Relaxed structures from a DFT study of these cases:
- N on O's site with added H near the interface of amorphous HfO2 on amorphous InGaZn4O7
- N on O's site near the interface of amorphous HfO2 on amorphous InGaZn4O7

They can include metastable forms and reference structures, such as a clean host or a free molecule. Learned potentials proposed many of the starting structures, and made any amorphous part.

A periodic cell (Ga11HHf40In11NO156Zn44, charge +3, net moment 1 μB), relaxed in r2SCAN:
264
Lattice="11 0 0 0 11 0 0 0 26.5684" pbc="T T T"
O 4.406 8.647 0.103
O 10.969 7.147 0.54
O 2.989 6.476 0.623
In 1.535 2.513 0.866
O 6.786 8.979 0.891
O 9.734 9.51 0.871
Zn 0.182 10.795 1.033
Zn 7.345 7.12 1.095
O 6.202 5.551 1.303
Zn 2.882 8.372 1.416
O 1.888 9.972 1.448
O 5.222 0.003 1.5
Zn 5.908 1.829 1.451
O 1.341 4.479 1.48
In 7.995 10.522 1.563
Zn 4.428 5.953 1.939
O 10.891 1.569 2.008
Zn 3.368 0.049 2.11
Zn 10.177 7.919 2.177
O 7.8 1.445 2.286
O 2.661 1.828 2.482
Zn 5.554 9.154 2.488
O 5.382 3.276 2.585
O 8.921 4.099 2.637
Zn 6.946 4.353 2.679
Ga 9.319 2.335 2.751
O 8.437 7.216 2.766
O 4.272 7.778 2.808
Zn 1.481 5.128 3.258
O 3.46 5.399 3.605
O 0.118 6.459 3.636
O 7.094 9.926 3.572
Zn 0.998 1.761 3.714
In 3.741 3.182 3.766
O 10.27 9.117 3.93
O 4.054 10.491 3.932
In 9.073 5.648 4.096
Zn 5.836 0.192 4.383
O 1.718 3.455 4.441
Zn 8.193 8.571 4.384
O 9.936 1.797 4.494
Ga 3.71 7.052 4.501
O 7.13 4.789 4.628
O 2.231 8.279 4.619
Zn 10.084 10.873 4.718
Ga 0.431 7.891 4.755
O 5.045 1.978 5.016
O 1.291 0.234 5.077
Ga 2.785 9.999 5.105
Zn 6.376 3.277 5.443
O 8.284 7.122 5.655
O 5.089 7.318 5.672
O 10.033 4.845 5.842
Zn 1.013 4.533 5.947
Zn 9.532 2.959 6.09
Zn 6.535 6.053 6.076
O 8.937 10.346 6.209
O 2.331 5.894 6.322
O 6.075 10.796 6.398
Ga 1.165 1.246 6.649
O 0.085 7.796 6.553
Zn 5.428 8.935 6.669
Zn 4.679 1.211 6.752
O 7.774 2.311 6.798
O 3.476 9.593 6.786
O 5.363 4.398 6.866
Ga 7.713 0.419 7.036
O 0.386 2.858 6.96
In 9.474 6.423 7.278
Zn 10.252 9.416 7.317
O 2.851 1.137 7.386
Zn 3.683 5.088 7.469
Zn 1.967 7.374 7.513
O 0.186 0.103 7.739
O 7.633 5.417 7.951
O 6.39 8.216 8.286
In 6.599 3.505 8.373
Ga 2.748 10.402 8.361
O 5.214 1.912 8.512
O 10.71 5.501 8.743
O 1.706 8.879 8.686
Zn 0.587 3.761 8.759
O 3.562 6.683 8.839
O 9.572 8.223 8.808
O 7.668 0.108 8.91
O 2.55 4.019 8.887
Zn 3.283 2.25 9.178
Zn 4.578 8.251 9.306
Ga 0.224 0.757 9.469
In 6.592 6.241 9.538
O 4.249 10.148 9.541
Zn 5.755 0.4 9.581
In 7.836 9.09 9.592
O 2.038 0.586 9.773
O 10.653 2.414 9.846
O 5.323 4.638 10.134
In 0.327 8.864 10.181
O 7.476 3.082 10.286
Ga 10.178 5.956 10.411
O 10.131 10.584 10.388
In 3.31 5.325 10.46
Zn 8.205 1.306 10.567
O 5.858 7.724 10.746
O 8.33 6.181 10.857
O 3.875 2.012 11.078
O 0.259 7.15 11.281
O 6.454 0.742 11.378
Zn 5.663 2.84 11.356
Zn 8.341 4.264 11.509
In 3.398 10.916 11.469
O 10.291 4.479 11.599
O 8.082 9.144 11.688
Zn 10.787 2.581 11.771
O 1.612 9.734 11.752
O 2.126 4.487 11.995
O 3.504 6.732 12.206
Zn 9.476 10.449 12.207
O 9.161 1.431 12.389
Zn 2.642 2.648 12.399
Ga 5.041 7.705 12.389
Zn 8.071 7.327 12.525
Zn 1.987 8.002 12.504
O 4.722 9.513 12.46
Zn 6.563 10.288 12.617
O 0.98 1.698 13.016
Zn 0.163 5.449 13.022
O 5.636 3.493 13.262
H 7.066 3.695 13.416
O 8.095 3.887 13.448
O 6.29 6.929 13.501
O 3.953 0.782 13.559
Zn 2.78 5.294 13.638
Zn 1.077 10.743 13.672
O 9.408 6.591 13.768
O 1.24 6.829 13.906
O 10.181 9.857 13.911
Ga 8.631 2.17 14.027
O 2.238 9.279 14.241
O 2.846 3.161 14.354
Zn 5.779 5.162 14.36
Zn 10.649 7.965 14.396
O 7.117 9.61 14.352
Zn 4.107 10.045 14.361
O 10.747 4.097 14.544
Hf 4.694 2.253 14.743
N 6.963 1.464 14.842
Hf 0.985 2.526 15.029
O 4.495 8.28 15.062
Hf 9.165 5.22 15.318
O 9.756 1.615 15.397
O 3.086 5.843 15.446
Hf 8.814 10.232 15.381
O 1.264 0.591 15.548
O 7.218 5.898 15.597
Hf 2.497 7.8 15.561
Hf 6.485 7.902 15.578
O 5.052 4.067 15.917
O 7.337 0.834 16.013
O 8.546 8.313 16.023
O 8.161 3.697 16.187
O 0.568 8.157 16.18
O 4.693 1.094 16.345
O 1.737 3.357 16.751
O 10.069 10.075 16.878
O 9.766 6.012 17.015
Hf 3.304 4.749 17.133
O 5.476 6.734 17.096
O 5.987 9.292 17.054
O 2.81 9.099 17.173
Hf 1.208 10.48 17.228
Hf 8.848 2.159 17.388
Hf 6.609 4.836 17.404
Hf 10.107 7.976 17.555
Hf 5.816 0.252 17.699
Hf 4.482 8.13 18.147
O 2.084 0.897 18.237
O 10.468 1.051 18.24
O 10.186 3.545 18.173
O 2.951 6.467 18.164
O 7.348 3.117 18.414
O 4.865 4.361 18.419
O 7.776 0.553 18.47
Hf 0.965 2.48 18.583
O 7.678 5.995 18.74
O 8.695 8.752 18.846
O 0.319 9.376 18.856
O 4.689 10.089 18.959
O 2.327 4.041 19.136
O 0.129 6.714 19.105
Hf 9.519 5.211 19.234
O 5.257 1.652 19.27
Hf 9.445 10.632 19.506
O 5.561 7.596 19.799
Hf 4.207 3.431 20.096
Hf 1.749 5.823 20.097
Hf 7.203 2.19 20.343
Hf 7.635 7.791 20.257
O 8.603 3.852 20.525
Hf 4.407 0.159 20.592
O 9.003 1.301 20.606
O 0.648 2.215 20.562
O 2.703 7.674 20.613
Hf 1.184 9.055 20.64
O 2.437 10.576 20.648
O 10.927 4.785 20.768
O 8.973 6.545 20.933
O 5.901 3.602 21.107
O 10.865 10.57 21.095
O 3.391 1.888 21.154
O 3.528 5.095 21.183
O 8.389 9.636 21.186
O 6.28 0.584 21.347
Hf 9.976 2.853 21.606
Hf 4.69 7.504 21.681
Hf 1.608 0.999 21.895
O 4.715 9.585 21.881
O 6.716 8.104 22.123
O 10.954 8.057 22.052
O 1.389 5.995 22.303
Hf 10.164 5.99 22.496
O 7.827 2.599 22.622
O 5.755 6 22.6
Hf 6.618 10.129 22.706
O 1.716 3.221 22.938
O 1.6 9.728 22.938
Hf 9.919 9.955 22.874
O 10.833 1.269 22.983
Hf 6.555 4.19 22.99
Hf 2.905 4.701 23.13
O 10.285 4.035 23.24
O 8.254 5.571 23.424
O 3.563 7.364 23.351
Hf 1.519 7.725 23.503
O 8.31 10.991 23.51
O 4.616 3.58 23.628
O 2.483 0.99 23.753
O 8.831 8.365 23.77
Hf 7.108 7.176 24.089
O 5.735 0.668 24.18
O 10.916 6.776 24.46
O 6.058 8.963 24.472
Hf 0.485 2.55 24.556
Hf 7.741 1.566 24.664
O 10.805 9.731 24.741
O 2.408 5.748 24.813
Hf 4.092 1.95 24.854
Zn 9.124 4.237 24.944
O 7.2 3.645 24.953
Hf 1.879 10.481 24.982
O 9.523 2.159 25.143
O 5.615 6.155 25.218
O 2.162 8.47 25.284
Hf 3.922 7.192 25.453
O 2.394 2.975 25.57
Hf 9.85 8.157 25.656
O 3.683 0.096 25.787
O 10.954 4.179 25.765
O 8.196 7.045 25.886
O 0.841 0.924 26.023
Hf 5.566 10.223 26.061
O 7.318 0.386 26.268
Zn 5.933 4.444 26.26
O 5.163 2.633 26.371
Hf 1.113 5.665 26.443

A periodic cell (Ga11HHf40In11NO156Zn44, charge +3, net moment 1 μB), relaxed in r2SCAN:
264
Lattice="11 0 0 0 11 0 0 0 26.5684" pbc="T T T"
O 4.425 8.65 0.063
O 2.99 6.484 0.608
O 10.974 7.157 0.551
In 1.493 2.567 0.849
O 6.788 8.997 0.888
O 9.723 9.523 0.896
Zn 0.123 10.849 1.032
Zn 7.344 7.135 1.102
O 1.909 10.037 1.178
O 6.183 5.576 1.302
Zn 2.875 8.405 1.349
O 5.192 0.005 1.512
Zn 5.886 1.832 1.46
O 1.313 4.525 1.47
In 7.985 10.537 1.59
Zn 4.409 5.979 1.936
O 10.854 1.605 2.01
Zn 3.326 0.075 2.091
Zn 10.153 7.923 2.187
O 7.774 1.466 2.299
O 2.614 1.855 2.47
Zn 5.546 9.157 2.461
O 5.35 3.296 2.574
O 8.885 4.135 2.647
Zn 6.912 4.377 2.679
Ga 9.284 2.373 2.756
O 8.407 7.255 2.784
O 4.228 7.825 2.778
Zn 1.446 5.175 3.245
O 3.429 5.443 3.6
O 7.035 9.95 3.573
Zn 0.964 1.826 3.714
In 3.703 3.217 3.747
O 0.075 6.483 3.659
O 10.252 9.146 3.916
O 3.936 10.546 3.961
In 9.026 5.688 4.112
Zn 5.737 0.199 4.36
O 1.691 3.512 4.443
Zn 8.173 8.643 4.424
O 9.922 1.851 4.491
Ga 3.658 7.108 4.475
O 2.172 8.319 4.544
O 7.077 4.843 4.616
Zn 10.095 10.918 4.681
Ga 0.386 7.916 4.779
O 4.992 2.022 5.013
O 1.236 0.27 5.077
Ga 2.703 10.006 5.149
Zn 6.333 3.322 5.433
O 8.237 7.165 5.674
O 5.025 7.363 5.664
Zn 0.981 4.61 5.945
O 9.996 4.898 5.863
Zn 9.504 3.007 6.083
Zn 6.49 6.106 6.058
O 8.864 10.384 6.092
O 2.256 6.004 6.35
O 5.951 10.797 6.372
Ga 1.139 1.276 6.649
O 0.05 7.894 6.582
Zn 4.622 1.266 6.745
O 7.716 2.361 6.732
Zn 5.319 8.942 6.729
Ga 7.628 0.449 6.921
O 0.375 2.897 6.942
O 5.341 4.464 6.865
O 3.243 9.446 6.867
In 9.438 6.492 7.305
Zn 10.115 9.499 7.309
O 2.815 1.077 7.408
Zn 3.666 5.207 7.394
Zn 1.942 7.557 7.563
O 0.155 0.141 7.742
O 7.621 5.44 7.986
O 6.305 8.27 8.342
In 6.587 3.557 8.371
Ga 2.615 10.38 8.449
O 5.194 1.964 8.496
O 7.652 0.175 8.742
Zn 0.592 3.8 8.723
O 10.658 5.508 8.749
O 9.361 8.323 8.736
O 2.562 4.038 8.84
O 3.531 6.797 8.819
O 1.517 8.937 8.932
Zn 3.282 2.269 9.18
Zn 4.582 8.302 9.417
Ga 0.21 0.832 9.457
Zn 5.73 0.462 9.559
In 6.667 6.354 9.577
O 4.175 10.195 9.575
O 2.009 0.69 9.841
O 10.62 2.494 9.838
In 7.658 9.252 9.753
O 5.336 4.76 10.083
In 10.873 8.847 10.237
Zn 8.312 1.231 10.428
O 7.378 2.96 10.36
In 3.276 5.396 10.361
O 10.045 10.792 10.402
Ga 10.188 5.84 10.458
O 8.338 6.015 10.906
O 5.999 7.87 10.854
O 4.025 1.996 11.063
O 6.85 10.964 11.104
O 0.347 7.075 11.188
Zn 5.579 3.196 11.325
O 8.782 8.775 11.515
In 3.303 10.931 11.497
Zn 8.369 4.123 11.554
O 10.325 4.45 11.712
Zn 10.77 2.541 11.787
O 2.205 4.517 11.928
O 1.567 9.787 12
O 3.572 6.781 12.075
Zn 1.951 7.926 12.167
Zn 2.701 2.679 12.311
Zn 9.366 10.467 12.265
O 9.118 1.439 12.431
Ga 5.066 7.757 12.492
O 4.621 9.551 12.506
Zn 8.156 7.253 12.56
Zn 6.416 10.32 12.799
O 1.047 1.763 12.984
Zn 0.164 5.527 13.101
O 5.655 3.531 13.259
H 7.088 3.719 13.461
O 8.121 3.851 13.524
Zn 2.878 5.389 13.534
O 6.334 6.862 13.502
O 3.905 0.806 13.567
Zn 1 10.823 13.725
O 1.396 6.983 13.78
O 9.502 6.586 13.86
O 10.163 9.874 13.934
Ga 8.493 2.079 14.064
O 2.96 3.279 14.25
O 7.259 9.424 14.223
Zn 5.792 5.15 14.415
Zn 10.745 8.034 14.381
Zn 3.919 10.069 14.415
O 10.789 4.148 14.627
N 6.773 1.326 14.695
Hf 4.707 2.255 14.756
O 4.451 8.232 14.844
O 2.034 9.625 14.939
Hf 1.172 2.722 14.963
Hf 9.185 5.215 15.409
O 3.14 5.782 15.407
Hf 8.823 10.21 15.443
O 9.429 1.368 15.494
O 1.123 0.894 15.604
O 7.243 5.878 15.649
Hf 2.511 7.712 15.602
Hf 6.483 7.862 15.565
O 7.055 0.553 15.759
O 5.123 4.016 15.95
O 8.196 3.657 16.235
O 0.576 7.615 16.156
O 8.46 8.314 16.179
O 4.6 1.104 16.365
O 10.367 9.857 16.622
O 1.865 3.395 16.756
O 5.859 9.25 16.957
Hf 1.357 10.437 17.011
Hf 3.398 4.738 17.148
O 5.412 6.683 17.059
O 9.698 5.939 17.167
O 2.839 8.909 17.274
Hf 8.905 2.134 17.448
Hf 6.662 4.784 17.471
Hf 5.798 0.217 17.647
Hf 10.177 7.939 17.554
O 7.856 0.398 18.181
O 2.172 0.81 18.159
O 10.506 0.953 18.175
O 10.258 3.487 18.228
O 2.973 6.382 18.228
Hf 4.499 8.066 18.201
Hf 1.045 2.371 18.524
O 7.383 3.059 18.475
O 4.924 4.314 18.463
O 0.384 9.385 18.739
O 7.661 5.95 18.822
O 8.774 8.737 18.877
O 4.757 10.043 18.956
O 2.379 3.95 19.154
O 0.196 6.752 19.169
O 5.305 1.611 19.283
Hf 9.562 5.197 19.266
Hf 9.503 10.613 19.492
O 5.63 7.566 19.824
Hf 4.209 3.361 20.114
Hf 1.816 5.766 20.09
Hf 7.694 7.772 20.276
Hf 7.209 2.226 20.446
O 9.028 1.323 20.481
O 0.742 2.104 20.506
Hf 1.194 8.971 20.509
Hf 4.455 0.1 20.594
O 8.652 3.857 20.573
O 2.77 7.642 20.602
O 2.483 10.471 20.644
O 0.006 4.725 20.744
O 9.045 6.529 20.947
O 5.893 3.625 21.134
O 10.916 10.504 21.051
O 3.441 1.797 21.207
O 3.548 5.046 21.191
O 8.426 9.643 21.204
O 6.333 0.55 21.339
Hf 10.108 2.835 21.532
Hf 4.737 7.492 21.692
Hf 1.651 0.879 21.916
O 4.777 9.56 21.896
O 0.01 8.06 22.033
O 6.777 8.078 22.132
O 1.421 5.991 22.304
Hf 10.213 5.97 22.518
O 7.782 2.565 22.611
O 5.778 5.997 22.622
Hf 6.696 10.106 22.703
O 10.834 1.248 22.908
O 1.722 3.206 22.89
Hf 9.99 9.937 22.875
Hf 6.566 4.188 23.023
O 1.583 9.783 23.011
Hf 2.912 4.671 23.13
O 10.311 4.004 23.194
O 3.599 7.409 23.358
O 8.294 5.554 23.452
Hf 1.565 7.752 23.481
O 8.365 10.973 23.522
O 4.632 3.571 23.635
O 2.383 1.017 23.844
O 8.894 8.341 23.759
Hf 7.155 7.17 24.102
O 5.771 0.66 24.177
Hf 0.528 2.508 24.515
O 10.96 6.779 24.461
O 6.128 8.966 24.473
Hf 7.759 1.549 24.654
O 2.447 5.742 24.797
O 10.796 9.769 24.794
Hf 4.095 1.952 24.861
Zn 9.164 4.196 24.923
O 7.224 3.627 24.969
O 9.555 2.149 25.094
Hf 1.881 10.467 25.118
O 5.648 6.145 25.218
O 2.145 8.43 25.3
Hf 3.948 7.174 25.44
O 2.421 2.999 25.562
O 0.002 4.162 25.728
Hf 9.877 8.168 25.666
O 3.728 0.101 25.769
O 8.213 7.077 25.905
Hf 5.601 10.227 26.043
O 0.823 0.972 26.053
O 7.333 0.402 26.284
Zn 5.947 4.439 26.27
O 5.165 2.636 26.373
Hf 1.12 5.69 26.404

A periodic cell (Ga11HHf40In11NO156Zn44, charge +1, net moment 1 μB), relaxed in r2SCAN:
264
Lattice="11 0 0 0 11 0 0 0 26.5684" pbc="T T T"
O 4.392 8.611 0.136
O 10.948 7.115 0.554
O 2.955 6.468 0.658
In 1.478 2.512 0.851
O 6.775 8.967 0.911
O 9.715 9.495 0.873
Zn 7.34 7.106 1.113
Zn 0.152 10.786 1.053
O 6.175 5.548 1.315
Zn 5.897 1.792 1.435
Zn 2.86 8.362 1.442
O 1.868 9.966 1.45
O 1.292 4.475 1.477
O 5.171 10.976 1.528
In 7.987 10.512 1.583
O 10.858 1.57 2.021
Zn 4.424 6.005 1.969
Zn 3.325 0.051 2.154
Zn 10.165 7.926 2.179
O 7.795 1.442 2.307
O 2.626 1.85 2.479
Zn 5.541 9.136 2.501
O 5.392 3.243 2.583
O 8.899 4.121 2.667
Zn 6.924 4.359 2.689
Ga 9.298 2.357 2.767
O 8.422 7.255 2.783
O 4.24 7.799 2.868
Zn 1.47 5.174 3.221
O 3.449 5.42 3.616
O 7.048 9.954 3.577
Zn 0.982 1.835 3.713
In 3.73 3.21 3.741
O 0.111 6.503 3.652
O 10.26 9.168 3.906
O 3.987 10.57 4.01
In 9.044 5.703 4.11
Zn 5.784 0.232 4.372
O 1.715 3.521 4.438
Zn 8.207 8.683 4.445
O 9.953 1.868 4.508
O 7.091 4.873 4.617
Ga 3.628 7.054 4.585
O 2.191 8.346 4.573
Zn 10.138 10.933 4.713
Ga 0.403 7.951 4.766
O 5.024 2.052 5.033
O 1.27 0.29 5.085
Ga 2.736 10.024 5.17
Zn 6.363 3.353 5.458
O 8.263 7.193 5.668
O 5.042 7.376 5.717
Zn 1.041 4.685 5.908
O 10.042 4.952 5.853
Zn 9.556 3.058 6.089
Zn 6.521 6.134 6.077
O 8.897 10.381 6.103
O 2.361 6.085 6.283
O 6.004 10.835 6.379
Ga 1.185 1.341 6.632
O 0.085 7.933 6.573
O 7.763 2.412 6.724
Zn 5.365 8.979 6.742
Zn 4.673 1.293 6.767
Ga 7.688 0.493 6.923
O 0.453 2.981 6.909
O 5.355 4.502 6.873
O 3.283 9.486 6.892
In 9.462 6.564 7.303
O 2.85 1.129 7.407
Zn 10.189 9.55 7.369
Zn 3.711 5.298 7.459
Zn 1.979 7.655 7.554
O 0.118 0.269 7.7
O 7.639 5.51 7.98
In 6.593 3.634 8.396
O 6.353 8.344 8.352
O 5.235 2.006 8.507
Ga 2.657 10.45 8.47
O 7.714 0.261 8.736
Zn 0.653 3.889 8.679
O 10.706 5.581 8.701
O 3.502 6.906 8.846
O 9.424 8.379 8.778
O 2.608 4.142 8.869
O 1.465 9.07 8.874
Zn 3.318 2.349 9.19
Ga 0.232 0.913 9.423
Zn 4.635 8.371 9.455
Zn 5.796 0.521 9.596
In 6.711 6.466 9.581
O 4.208 10.267 9.592
O 2.029 0.769 9.835
O 10.658 2.596 9.752
In 7.739 9.329 9.805
O 5.333 4.896 10.02
Zn 8.315 1.35 10.428
O 7.342 3.077 10.402
In 3.27 5.513 10.426
Ga 10.231 5.924 10.408
In 10.957 8.949 10.358
O 10.081 10.916 10.411
O 8.402 6.133 10.863
O 6.046 7.993 10.864
O 4.035 2.112 11.043
O 0.496 7.073 11.129
O 6.969 10.958 11.087
Zn 5.513 3.388 11.331
O 8.97 8.87 11.532
In 3.34 10.996 11.512
Zn 8.359 4.265 11.597
Zn 10.843 2.65 11.676
O 10.361 4.543 11.673
O 1.588 9.781 11.903
O 2.218 4.613 12.037
O 3.712 6.862 12.112
Zn 2.1 7.969 12.2
Zn 9.403 10.667 12.277
O 9.147 1.679 12.392
Zn 2.692 2.691 12.376
Zn 8.321 7.369 12.559
Ga 5.177 7.92 12.581
O 4.708 9.722 12.584
Zn 0.472 5.613 12.889
Zn 6.42 10.676 12.935
O 0.983 1.817 12.956
H 6.877 2.13 12.994
O 5.057 3.993 13.165
O 6.563 6.989 13.42
O 3.623 0.929 13.463
O 8.057 4.108 13.505
N 6.336 1.517 13.605
Zn 3.399 5.159 13.583
Zn 1.087 10.841 13.663
O 1.413 7.1 13.79
O 9.647 6.615 13.856
O 10.227 9.977 13.884
Ga 9.047 2.643 14.015
Zn 6.4 5.056 13.992
O 7.225 9.514 14.27
O 2.847 3.236 14.374
Zn 10.779 8.135 14.371
O 10.54 3.921 14.547
Zn 4.065 10.246 14.571
Hf 4.644 2.276 14.73
O 4.545 8.191 14.719
O 2.187 9.653 14.846
Hf 1.067 2.631 15.009
O 9.501 1.478 15.322
Hf 9.217 5.324 15.402
O 3.09 5.733 15.443
Hf 8.779 10.304 15.381
Hf 2.603 7.696 15.453
Hf 6.521 7.849 15.53
O 1.132 0.798 15.555
O 7.253 5.873 15.616
O 4.721 0.69 16.011
O 5.05 3.776 16.057
O 8.523 8.299 16.102
O 8.205 3.713 16.208
O 0.675 7.894 16.19
O 7.501 0.503 16.43
O 10.296 9.973 16.616
O 1.742 3.351 16.784
Hf 1.359 10.268 16.892
O 5.383 6.596 17.01
O 5.912 9.129 16.996
O 9.848 6.005 17.147
Hf 3.338 4.652 17.158
O 2.936 8.813 17.191
Hf 8.697 2.03 17.305
Hf 6.583 4.713 17.4
Hf 10.145 8.024 17.513
Hf 5.849 0.1 17.635
O 1.959 0.728 18.077
O 10.206 3.494 18.127
Hf 4.498 7.942 18.198
O 10.195 1.01 18.283
O 2.964 6.272 18.308
O 7.238 2.949 18.372
Hf 0.892 2.317 18.533
O 4.868 4.304 18.508
O 7.679 5.832 18.722
O 0.359 9.405 18.666
O 7.576 0.423 18.89
O 8.747 8.701 18.904
O 4.771 9.903 18.958
O 5.098 1.511 19.191
O 2.314 3.833 19.177
Hf 9.54 5.107 19.216
O 0.271 6.863 19.311
Hf 9.385 10.618 19.582
O 5.636 7.437 19.839
Hf 4.181 3.244 20.095
Hf 1.824 5.688 20.101
Hf 7.208 2.025 20.346
Hf 7.662 7.724 20.305
O 8.632 3.673 20.439
Hf 1.083 8.792 20.409
O 0.641 2.011 20.527
Hf 4.36 10.988 20.546
O 2.749 7.573 20.633
O 2.402 10.331 20.568
O 10.947 4.683 20.742
O 8.992 1.149 20.836
O 8.973 6.427 20.939
O 5.88 3.436 21.116
O 10.882 10.363 21.067
O 3.34 1.683 21.186
O 3.543 4.983 21.196
O 8.35 9.54 21.268
O 6.183 0.514 21.392
Hf 10.027 2.755 21.585
Hf 4.688 7.399 21.685
Hf 1.591 0.731 21.863
O 4.704 9.466 21.89
O 10.952 7.994 22.068
O 6.709 8.009 22.166
O 1.395 5.941 22.319
Hf 10.198 5.913 22.492
O 5.742 5.899 22.633
O 7.819 2.527 22.668
Hf 6.582 10.059 22.727
O 1.71 3.232 22.946
Hf 9.89 9.877 22.866
O 10.835 1.159 22.953
Hf 6.534 4.083 22.986
O 1.632 9.724 23.012
Hf 2.928 4.662 23.147
O 10.287 3.955 23.214
O 8.265 5.496 23.442
O 3.567 7.3 23.371
Hf 1.535 7.709 23.474
O 4.614 3.491 23.635
O 8.281 10.894 23.558
O 2.37 0.988 23.796
O 8.838 8.272 23.781
Hf 7.104 7.089 24.102
O 5.722 0.595 24.214
Hf 0.528 2.467 24.506
O 10.947 6.723 24.478
O 6.049 8.896 24.507
Hf 7.747 1.513 24.659
O 10.778 9.682 24.749
Hf 4.064 1.888 24.858
Zn 9.133 4.149 24.916
O 2.444 5.683 24.853
O 7.183 3.586 24.977
Hf 1.846 10.429 25.024
O 9.537 2.096 25.11
O 5.597 6.11 25.249
O 2.139 8.408 25.296
Hf 3.909 7.156 25.477
O 2.396 2.922 25.583
O 10.978 4.108 25.746
Hf 9.845 8.103 25.653
O 3.668 0.032 25.776
O 8.183 7.007 25.912
O 0.816 0.888 26.054
Hf 5.557 10.18 26.071
O 7.281 0.385 26.312
Zn 5.908 4.402 26.273
O 5.119 2.599 26.378
Hf 1.09 5.642 26.413
